Relaxed crystal structures

LiScCuGa (F-43m), relaxed in r2SCAN:
{"group": "F-43m", "cell": {"a": 6.156}, "sites": [["Li", "4a", 0, 0, 0], ["Sc", "4c", 0.25, 0.25, 0.25], ["Cu", "4b", 0.5, 0.5, 0.5], ["Ga", "4d", 0.75, 0.75, 0.75]]}

ScCuGa (Imm2), relaxed in r2SCAN:
{"group": "Imm2", "cell": {"a": 4.206, "b": 6.457, "c": 7.257}, "sites": [["Sc", "2a", 0, 0, 0.54], ["Sc", "2b", 0, 0.5, 0.4903], ["Cu", "4d", 0, 0.2152, 0.1814], ["Ga", "4d", 0, 0.2863, 0.8496]]}

Sc2CuGa3 (P3m1), relaxed in r2SCAN:
{"group": "P3m1", "cell": {"a": 4.217, "c": 6.704}, "sites": [["Sc", "1a", 0, 0, 0.005], ["Sc", "1a", 0, 0, 0.4729], ["Cu", "1b", "1/3", "2/3", 0.2891], ["Ga", "1c", "2/3", "1/3", 0.2171], ["Ga", "1b", "1/3", "2/3", 0.6862], ["Ga", "1c", "2/3", "1/3", 0.7944]]}

Sc2CuGa3 (I-42d), relaxed in r2SCAN:
{"group": "I-42d", "cell": {"a": 6.073, "c": 12.071}, "sites": [["Cu", "4a", 0, 0, 0], ["Ga", "4b", 0, 0, 0.5], ["Ga", "8d", 0.2435, 0.25, 0.125], ["Sc", "8d", 0.7696, 0.25, 0.125]]}

Li3ScCuGa3 (R3m), relaxed in r2SCAN:
{"group": "R3m", "cell": {"a": 4.362, "c": 21.585}, "sites": [["Li", "3a", 0, 0, 0], ["Sc", "3a", 0, 0, 0.128], ["Ga", "3a", 0, 0, 0.2596], ["Ga", "3a", 0, 0, 0.3881], ["Li", "3a", 0, 0, 0.5223], ["Li", "3a", 0, 0, 0.6468], ["Cu", "3a", 0, 0, 0.7575], ["Ga", "3a", 0, 0, 0.8755]]}

Li3Sc2CuGa2 (I-42d), relaxed in r2SCAN:
{"group": "I-42d", "cell": {"a": 6.244, "c": 12.449}, "sites": [["Cu", "4a", 0, 0, 0], ["Li", "4b", 0, 0, 0.5], ["Ga", "8d", 0.2476, 0.25, 0.125], ["Sc", "8d", 0.7575, 0.25, 0.125], ["Li", "8c", 0, 0, 0.2516]]}
